Relaxed structures: Fm-3m Ag(111) on P63/mmc AlTi4N3(0001)

1 cell of Ag(111) on 1 of AlTi4N3(0001), with [1-10] along [11-20]; the film is strained by +3.2% and +3.2% in the plane and −2.3% along its normal. The learned potential PET-MAD placed the film on the substrate, for up to three pairs of terminations. DFT then relaxed up to 6 Å on each side of the interface, with the rest of the substrate held and the rest of the film rigid, and the same atoms of each slab alone.

The interface (5 Ag, 1 Al, 3 N and 4 Ti atoms), relaxed in r2SCAN+rVV10:
13
Lattice="2.9785 0 0 -1.4892 2.5794 0 0 0 34.56" pbc="T T F"
Al 1.485 0.855 6.856
Ti 1.485 2.578 9.077
N -0.004 1.719 10.23
Ti 1.482 0.859 11.426
N 1.484 2.578 12.663
Ti -0.003 1.717 13.921
N 1.489 0.855 15.135
Ti 1.492 2.573 16.255
Ag -0.004 1.719 18.559
Ag 1.475 0.861 20.865
Ag 2.954 0.006 23.146
Ag -0.024 1.723 25.437
Ag 1.465 0.865 27.73

The slab of P63/mmc AlTi4N3(0001) alone (1 Al, 3 N and 4 Ti atoms), relaxed in r2SCAN+rVV10:
8
Lattice="2.9785 0 0 -1.4892 2.5794 0 0 0 23.04" pbc="T T F"
Al 1.485 0.855 6.814
Ti 1.485 2.578 9.035
N -0.004 1.719 10.188
Ti 1.482 0.859 11.384
N 2.971 0 12.62
Ti -0.003 1.717 13.883
N 1.484 0.859 15.097
Ti 1.484 2.578 16.214

The strained slab of Fm-3m Ag(111) alone (5 Ag atoms), relaxed in r2SCAN+rVV10:
5
Lattice="2.9785 0 0 -1.4892 2.5794 0 0 0 22.4" pbc="T T F"
Ag -0.015 1.714 6.65
Ag 1.483 0.851 8.92
Ag 1.482 2.572 11.198
Ag -0.007 1.709 13.489
Ag 1.482 0.852 15.781

The interface (5 Ag, 1 Al, 3 N and 4 Ti atoms), relaxed in r2SCAN+rVV10:
13
Lattice="2.9785 0 0 -1.4892 2.5794 0 0 0 34.56" pbc="T T F"
Ti 1.491 2.573 6.937
N 1.49 0.859 8.07
Ti 0 1.719 9.301
N -1.485 2.578 10.539
Ti 1.494 0.859 11.791
N 0.003 1.72 12.996
Ti 0.004 0 14.145
Al 1.499 0.857 16.341
Ag 0.006 0.002 18.454
Ag 1.498 0.865 20.768
Ag 0.01 1.723 23.043
Ag 0.014 0.003 25.334
Ag 1.501 0.864 27.627

The slab of P63/mmc AlTi4N3(0001) alone (1 Al, 3 N and 4 Ti atoms), relaxed in r2SCAN+rVV10:
8
Lattice="2.9785 0 0 -1.4892 2.5794 0 0 0 23.04" pbc="T T F"
Ti 1.491 2.573 6.811
N 1.49 0.859 7.945
Ti 0 1.719 9.176
N -1.485 2.578 10.414
Ti 1.495 0.858 11.657
N 0.003 1.719 12.862
Ti 0 0.002 14.025
Al 1.494 0.86 16.237
